Relaxed structures: Pm-3m PrB6(111) on Fm-3m Cu(111)

4 cells of PrB6(111) on 21 of Cu(111), with [1-10] along [4-51]; the film is strained by −1.1% and −1.1% in the plane and +1.0% along its normal. The learned potential PET-MAD placed the film on the substrate, for up to three pairs of terminations. DFT then relaxed up to 6 Å on each side of the interface, with the rest of the substrate held and the rest of the film rigid, and the same atoms of each slab alone.

The interface (120 B, 126 Cu and 20 Pr atoms), relaxed in r2SCAN+rVV10:
266
Lattice="-3.7859 10.929 0 -7.5718 -8.7432 0 0 0 35.84" pbc="T T F"
Cu -7.571 -5.834 6.641
Cu -8.833 -3.648 6.641
Cu -6.309 -3.648 6.641
Cu -3.785 -3.648 6.641
Cu -7.571 -1.462 6.641
Cu -5.047 -1.462 6.641
Cu -2.523 -1.462 6.641
Cu -8.833 0.724 6.641
Cu -6.309 0.724 6.641
Cu -3.785 0.724 6.641
Cu -1.261 0.724 6.641
Cu -10.095 2.91 6.641
Cu -7.571 2.91 6.641
Cu -5.047 2.91 6.641
Cu -2.523 2.909 6.641
Cu -8.833 5.095 6.641
Cu -6.309 5.095 6.641
Cu -3.785 5.095 6.641
Cu -5.047 7.281 6.641
Cu -2.523 7.281 6.641
Cu -3.785 9.467 6.641
Cu -7.572 -7.291 8.669
Cu -6.31 -5.106 8.669
Cu -7.572 -2.92 8.669
Cu -5.048 -2.92 8.669
Cu -8.834 -0.734 8.669
Cu -6.31 -0.734 8.669
Cu -3.786 -0.734 8.669
Cu -1.262 -0.734 8.669
Cu -10.096 1.452 8.669
Cu -7.572 1.452 8.669
Cu -5.048 1.452 8.669
Cu -2.524 1.452 8.669
Cu -8.834 3.638 8.669
Cu -6.31 3.638 8.669
Cu -3.786 3.638 8.669
Cu -1.262 3.638 8.669
Cu -7.572 5.824 8.669
Cu -5.048 5.824 8.669
Cu -2.524 5.824 8.669
Cu -6.31 8.009 8.669
Cu -3.786 8.009 8.669
Cu -6.305 -6.555 10.701
Cu -7.567 -4.369 10.701
Cu -5.043 -4.369 10.701
Cu -8.829 -2.184 10.701
Cu -6.305 -2.184 10.701
Cu -3.781 -2.184 10.701
Cu -10.091 0.002 10.701
Cu -7.567 0.002 10.701
Cu -5.043 0.002 10.701
Cu -2.519 0.002 10.701
Cu -11.353 2.188 10.701
Cu -8.829 2.188 10.701
Cu -6.305 2.188 10.701
Cu -3.781 2.188 10.701
Cu -1.257 2.188 10.701
Cu -7.567 4.374 10.701
Cu -5.043 4.374 10.701
Cu -2.519 4.374 10.701
Cu -6.305 6.559 10.701
Cu -3.781 6.56 10.701
Cu -5.043 8.745 10.701
Cu -7.549 -5.826 12.749
Cu -7.563 -1.465 12.719
Cu -5.026 -1.451 12.712
Cu -8.855 0.736 12.723
Cu -6.306 0.755 12.721
Cu -7.585 2.948 12.716
Cu -2.535 2.944 12.75
Cu -2.541 7.271 12.716
Cu -5.039 -5.809 12.781
Cu -8.827 -3.628 12.761
Cu -6.307 -3.643 12.766
Cu -3.773 -3.645 12.784
Cu -2.524 -1.464 12.778
Cu -3.802 0.741 12.762
Cu -1.276 0.715 12.751
Cu -10.096 2.909 12.762
Cu -5.046 2.933 12.765
Cu -6.314 5.129 12.789
Cu -3.802 5.113 12.783
Cu -5.068 7.285 12.787
Cu -3.799 9.478 12.768
Cu -8.852 -0.776 14.683
Cu -6.248 -0.712 14.681
Cu -7.606 1.51 14.687
Cu -7.594 -7.332 14.758
Cu -8.777 -5.09 14.756
Cu -7.53 -2.907 14.846
Cu -5.006 -2.862 14.772
Cu -3.767 -0.699 14.811
Cu -2.554 1.508 14.752
Cu -8.861 3.65 14.816
Cu -6.364 3.658 14.777
Cu -2.508 5.808 14.821
Cu -3.762 7.962 14.776
Cu -6.264 -5.074 14.858
Cu -1.263 -0.773 14.862
Cu -10.114 1.429 14.852
Cu -5.065 1.499 14.853
Cu -3.821 3.677 14.863
Cu -5.072 5.824 14.92
Cu -7.566 5.862 14.922
Cu -6.284 8.003 14.921
Cu -7.563 0.005 16.505
Cu -1.266 2.187 16.734
Cu -6.437 -6.584 16.805
Cu -6.302 -2.021 16.814
Cu -9.946 -0.076 16.814
Cu -2.496 0.132 16.795
Cu -6.451 2.113 16.82
Cu -2.427 4.286 16.809
Cu -5.035 -4.124 16.912
Cu -8.796 -2.209 16.887
Cu -3.61 -2.031 16.918
Cu -5.038 0.049 16.882
Cu -8.876 2.176 16.887
Cu -5.268 4.269 16.913
Cu -7.791 4.454 16.92
Cu -3.742 6.335 16.924
Cu -4.831 8.616 16.916
Cu -7.523 -4.356 16.955
Cu -3.821 2.23 16.971
Cu -3.804 10.889 16.962
Cu -6.31 6.564 17.153
B -8.061 -7.193 18.639
B -8.65 -5.545 18.63
B -4.867 -1.271 18.605
B -2.214 1.865 18.636
B -7.813 2.996 18.602
B -2.468 7.058 18.604
B -4.294 -2.911 18.705
B -5.952 -2.628 18.741
B -6.093 2.749 18.738
B -6.681 4.321 18.706
B -4.177 7.371 18.709
B -3.111 8.673 18.731
Pr -7.576 0.013 19.281
Pr -5.668 -5.457 19.41
Pr -1.917 -1.097 19.403
Pr -3.798 4.409 19.41
B -8.991 -2.566 19.649
B -4.63 0.08 19.646
B -9.102 2.529 19.648
B -7.06 -8.057 19.661
B -8.414 -4.243 19.657
B -7.255 -2.948 19.703
B -10.303 1.219 19.695
B -3.462 1.419 19.659
B -5.168 1.773 19.697
B -3.291 -3.701 19.761
B -6.503 5.583 19.761
B -5.361 6.903 19.767
B -7.48 -3.93 21.143
B -9.185 -3.579 21.122
B -8.033 -2.265 21.123
B -3.66 0.414 21.119
B -5.376 0.754 21.119
B -9.318 1.542 21.119
B -11.037 1.896 21.142
B -4.211 2.067 21.14
B -9.881 3.198 21.121
B -5.552 5.91 21.196
B -7.266 6.237 21.195
B -6.128 7.56 21.193
Pr -1.263 2.198 21.438
Pr -5.063 -2.178 21.506
Pr -6.934 3.283 21.504
Pr -3.156 7.674 21.51
B -5.869 -6.447 22.145
B -6.466 -4.791 22.145
B -7.77 -0.983 22.138
B -0.931 -0.737 22.145
B -2.66 -0.424 22.141
B -6.618 0.336 22.134
B -8.337 0.673 22.134
B -3.974 3.371 22.148
B -2.839 4.715 22.142
B -4.739 -5.117 22.163
B -2.08 -2.069 22.166
B -4.555 5.031 22.165
B -6.645 -5.792 23.575
B -5.507 -4.467 23.583
B -2.847 -1.408 23.582
B -6.812 -0.655 23.567
B -8.532 -0.321 23.568
B -1.707 -0.087 23.575
B -7.382 0.999 23.568
B -3.019 3.715 23.574
B -4.738 4.036 23.581
B -8.714 4.811 23.581
B -3.596 5.361 23.583
B -4.912 9.195 23.58
Pr -8.206 -3.272 24.048
Pr -4.42 1.099 24.048
Pr -10.099 2.192 24.048
Pr -6.313 6.564 24.048
B -7.89 -6.224 24.566
B -5.242 -3.163 24.564
B -4.104 -1.853 24.566
B -5.81 -1.52 24.564
B -9.782 -0.76 24.566
B -1.456 1.208 24.564
B -7.135 2.301 24.564
B -2.024 2.851 24.564
B -5.997 3.612 24.566
B -7.703 3.944 24.564
B -3.349 6.673 24.564
B -3.917 8.316 24.564
B -8.078 -7.209 26.008
B -8.649 -5.558 26.006
B -4.292 -2.837 26.008
B -6.006 -2.505 26.007
B -9.971 -1.744 26.008
B -4.863 -1.187 26.006
B -10.542 -0.094 26.006
B -2.22 1.866 26.007
B -6.185 2.627 26.008
B -7.899 2.959 26.007
B -6.756 4.278 26.006
B -4.113 7.331 26.007
Pr -5.68 -5.461 26.454
Pr -1.894 -1.089 26.454
Pr -7.573 0.003 26.454
Pr -3.787 4.375 26.454
B -7.068 -8.082 26.999
B -8.395 -4.246 26.996
B -3.282 -3.711 26.999
B -7.268 -2.944 26.997
B -8.961 -2.618 26.999
B -4.609 0.125 26.996
B -10.287 1.218 26.996
B -3.482 1.428 26.997
B -5.175 1.754 26.999
B -9.161 2.521 26.997
B -6.502 5.59 26.996
B -5.375 6.892 26.997
B -7.46 -3.916 28.475
B -9.138 -3.594 28.477
B -8.022 -2.305 28.481
B -3.674 0.456 28.475
B -5.352 0.778 28.477
B -9.352 1.548 28.475
B -11.031 1.871 28.477
B -4.236 2.067 28.481
B -9.915 3.16 28.481
B -5.567 5.92 28.475
B -7.245 6.242 28.477
B -6.129 7.531 28.481
Pr -5.058 -2.179 28.821
Pr -1.272 2.193 28.821
Pr -6.951 3.285 28.821
Pr -3.165 7.657 28.821
B -5.857 -6.366 29.243
B -4.806 -5.156 29.244
B -6.383 -4.852 29.238
B -2.071 -1.995 29.243
B -7.749 -0.902 29.243
B -1.02 -0.784 29.244
B -2.597 -0.48 29.238
B -6.699 0.309 29.244
B -8.276 0.613 29.238
B -3.964 3.47 29.243
B -2.913 4.68 29.244
B -4.49 4.984 29.238

The strained slab of Pm-3m PrB6(111) alone (120 B and 20 Pr atoms), relaxed in r2SCAN+rVV10:
140
Lattice="-3.7859 10.929 0 -7.5718 -8.7432 0 0 0 24" pbc="T T F"
B -4.346 -2.78 6.791
B -5.93 -2.476 6.791
B -4.874 -1.256 6.796
B -0.56 1.591 6.791
B -2.144 1.896 6.791
B -6.239 2.684 6.791
B -7.823 2.989 6.791
B -1.088 3.116 6.796
B -6.767 4.209 6.796
B -2.453 7.056 6.791
B -4.037 7.36 6.791
B -2.981 8.58 6.796
Pr -5.681 -5.448 7.31
Pr -1.895 -1.076 7.31
Pr -7.574 0.017 7.31
Pr -3.788 4.388 7.31
B -7.067 -8.071 7.614
B -8.394 -4.247 7.619
B -3.282 -3.7 7.614
B -7.259 -2.935 7.615
B -8.96 -2.607 7.614
B -4.608 0.125 7.619
B -10.287 1.218 7.619
B -3.473 1.437 7.615
B -5.175 1.765 7.614
B -9.152 2.53 7.615
B -6.501 5.589 7.619
B -5.366 6.901 7.615
B -7.44 -3.922 9.074
B -9.158 -3.59 9.073
B -8.013 -2.271 9.074
B -3.654 0.45 9.074
B -5.372 0.781 9.073
B -9.333 1.543 9.074
B -11.051 1.874 9.073
B -4.227 2.101 9.074
B -9.906 3.194 9.074
B -5.548 5.914 9.074
B -7.265 6.246 9.073
B -6.12 7.565 9.074
Pr -5.049 -2.17 9.593
Pr -1.263 2.202 9.593
Pr -6.942 3.295 9.593
Pr -3.156 7.666 9.593
B -5.872 -6.445 10.079
B -4.721 -5.116 10.08
B -6.448 -4.784 10.081
B -2.086 -2.073 10.079
B -7.765 -0.98 10.079
B -0.935 -0.744 10.08
B -2.662 -0.412 10.081
B -6.614 0.349 10.08
B -8.341 0.681 10.081
B -3.979 3.391 10.079
B -2.828 4.721 10.08
B -4.555 5.052 10.081
B -6.636 -5.782 11.509
B -5.49 -4.46 11.511
B -2.85 -1.411 11.509
B -6.808 -0.648 11.508
B -8.529 -0.318 11.509
B -1.704 -0.089 11.511
B -7.383 1.004 11.511
B -3.022 3.724 11.508
B -4.743 4.054 11.509
B -8.701 4.817 11.508
B -3.597 5.376 11.511
B -4.915 9.188 11.508
Pr -8.204 -3.267 11.986
Pr -4.418 1.104 11.986
Pr -10.097 2.197 11.986
Pr -6.311 6.569 11.986
B -7.887 -6.219 12.504
B -5.239 -3.158 12.502
B -4.101 -1.848 12.504
B -5.807 -1.515 12.502
B -9.78 -0.755 12.504
B -1.453 1.213 12.502
B -7.132 2.306 12.502
B -2.022 2.856 12.502
B -5.994 3.617 12.504
B -7.7 3.949 12.502
B -3.346 6.678 12.502
B -3.915 8.321 12.502
B -8.075 -7.204 13.946
B -8.646 -5.553 13.944
B -4.289 -2.832 13.946
B -6.004 -2.5 13.945
B -9.968 -1.739 13.946
B -4.86 -1.182 13.944
B -10.539 -0.089 13.944
B -2.218 1.871 13.945
B -6.182 2.632 13.946
B -7.896 2.964 13.945
B -6.753 4.283 13.944
B -4.111 7.336 13.945
Pr -5.678 -5.456 14.392
Pr -1.892 -1.085 14.392
Pr -7.571 0.008 14.392
Pr -3.785 4.38 14.392
B -7.065 -8.077 14.937
B -8.392 -4.241 14.933
B -3.28 -3.706 14.937
B -7.266 -2.939 14.935
B -8.958 -2.613 14.937
B -4.606 0.13 14.933
B -10.285 1.223 14.933
B -3.48 1.433 14.935
B -5.172 1.759 14.937
B -9.159 2.526 14.935
B -6.499 5.595 14.933
B -5.373 6.897 14.935
B -7.457 -3.911 16.413
B -9.135 -3.589 16.415
B -8.019 -2.3 16.419
B -3.671 0.461 16.413
B -5.35 0.783 16.415
B -9.35 1.553 16.413
B -11.028 1.876 16.415
B -4.233 2.072 16.419
B -9.912 3.165 16.419
B -5.564 5.925 16.413
B -7.242 6.247 16.415
B -6.126 7.536 16.419
Pr -5.056 -2.174 16.759
Pr -1.27 2.198 16.759
Pr -6.949 3.291 16.759
Pr -3.163 7.662 16.759
B -5.854 -6.361 17.18
B -4.804 -5.151 17.182
B -6.38 -4.847 17.176
B -2.068 -1.99 17.18
B -7.747 -0.897 17.18
B -1.018 -0.779 17.182
B -2.595 -0.475 17.176
B -6.696 0.314 17.182
B -8.274 0.618 17.176
B -3.961 3.475 17.18
B -2.911 4.685 17.182
B -4.488 4.989 17.176
